Relaxed structures: F-43m GaSb(110) on P42/ncm AuBr(001)

2 cells of GaSb(110) on 3 of AuBr(001), with [1-10] along [100]; the film is strained by +2.7% and −3.2% in the plane and −0.4% along its normal. The learned potential PET-MAD placed the film on the substrate, for up to three pairs of terminations. DFT then relaxed up to 6 Å on each side of the interface, with the rest of the substrate held and the rest of the film rigid, and the same atoms of each slab alone.

The interface (18 Au, 18 Br, 22 Ga and 22 Sb atoms), relaxed in r2SCAN+rVV10:
80
Lattice="4.1836 0 0 0 12.5509 0 0 0 56" pbc="T T F"
Br 0.002 2.089 7.342
Br 0.002 6.273 7.342
Br 0.002 10.457 7.342
Au 1.048 1.041 9.335
Au 3.141 3.131 9.337
Au 1.048 5.225 9.335
Au 3.141 7.314 9.337
Au 1.048 9.409 9.335
Au 3.141 11.498 9.337
Br 2.095 4.176 11.321
Br 2.095 8.36 11.321
Br 2.095 12.544 11.321
Br 0 2.092 13.623
Br 0 6.275 13.623
Br 0 10.459 13.623
Au 3.138 1.046 15.609
Au 1.046 3.138 15.609
Au 3.138 5.23 15.609
Au 1.046 7.321 15.609
Au 3.138 9.413 15.609
Au 1.046 11.505 15.609
Br 2.092 0 17.596
Br 2.092 4.184 17.596
Br 2.092 8.367 17.596
Br 4.148 6.322 19.777
Br 0.103 1.971 19.891
Br 4.13 10.514 20.005
Au 1.052 5.235 21.707
Au 3.187 3.117 21.772
Au 3.12 7.319 21.801
Au 1.021 9.405 21.933
Au 1.091 1.027 21.971
Au 3.134 11.519 22.046
Br 2.112 4.223 23.696
Br 2.085 8.259 23.848
Br 2.12 0.068 24.035
Sb 0.047 9.876 26.618
Sb 0.02 3.513 26.664
Ga 2.113 4.871 27.418
Ga 2.138 11.212 27.389
Ga 0.035 8.533 28.93
Ga 0.04 2.241 28.999
Sb 2.126 6.924 29.041
Sb 2.133 0.646 29.085
Sb 0.041 3.751 31.186
Ga 2.132 5.351 31.2
Sb 0.038 10.002 31.166
Ga 2.13 11.599 31.214
Sb 2.131 0.616 33.346
Ga 0.04 2.209 33.346
Sb 2.131 6.891 33.346
Ga 0.04 8.484 33.346
Sb 0.04 3.754 35.498
Ga 2.132 5.347 35.498
Sb 0.04 10.029 35.498
Ga 2.132 11.622 35.498
Sb 2.131 0.616 37.65
Ga 0.04 2.209 37.65
Sb 2.131 6.891 37.65
Ga 0.04 8.484 37.65
Sb 0.04 3.754 39.802
Ga 2.132 5.347 39.802
Sb 0.04 10.029 39.802
Ga 2.132 11.622 39.802
Sb 2.131 0.616 41.954
Ga 0.04 2.209 41.954
Sb 2.131 6.891 41.954
Ga 0.04 8.484 41.954
Sb 0.042 3.731 44.123
Ga 2.134 5.333 44.089
Sb 0.042 10.006 44.123
Ga 2.134 11.608 44.089
Sb 2.132 0.634 46.222
Sb 2.132 6.909 46.222
Ga 0.043 2.242 46.353
Ga 0.043 8.518 46.353
Ga 2.128 4.886 47.873
Ga 2.128 11.162 47.873
Sb 0.036 3.559 48.674
Sb 0.036 9.835 48.674

The strained slab of F-43m GaSb(110) alone (22 Ga and 22 Sb atoms), relaxed in r2SCAN+rVV10:
44
Lattice="4.1836 0 0 0 12.5509 0 0 0 35.84" pbc="T T F"
Sb 0.037 3.552 6.895
Sb 0.036 9.828 6.896
Ga 2.129 4.879 7.694
Ga 2.129 11.155 7.693
Ga 0.044 2.237 9.217
Ga 0.044 8.512 9.217
Sb 2.135 0.629 9.341
Sb 2.134 6.904 9.342
Sb 0.042 3.73 11.446
Sb 0.042 10.005 11.446
Ga 2.134 5.332 11.48
Ga 2.135 11.608 11.48
Sb 2.132 0.612 13.616
Ga 0.042 2.205 13.616
Sb 2.132 6.887 13.616
Ga 0.042 8.48 13.616
Sb 0.041 3.75 15.768
Ga 2.133 5.343 15.768
Sb 0.041 10.025 15.768
Ga 2.133 11.618 15.768
Sb 2.132 0.612 17.92
Ga 0.042 2.205 17.92
Sb 2.132 6.887 17.92
Ga 0.042 8.48 17.92
Sb 0.041 3.75 20.072
Ga 2.133 5.343 20.072
Sb 0.041 10.025 20.072
Ga 2.133 11.618 20.072
Sb 2.132 0.612 22.224
Ga 0.042 2.205 22.224
Sb 2.132 6.887 22.224
Ga 0.042 8.48 22.224
Sb 0.043 3.727 24.394
Ga 2.135 5.329 24.36
Sb 0.043 10.002 24.394
Ga 2.135 11.604 24.36
Sb 2.133 0.63 26.492
Sb 2.133 6.905 26.492
Ga 0.045 2.238 26.623
Ga 0.045 8.514 26.623
Ga 2.129 4.882 28.144
Ga 2.129 11.158 28.144
Sb 0.037 3.555 28.945
Sb 0.037 9.831 28.945
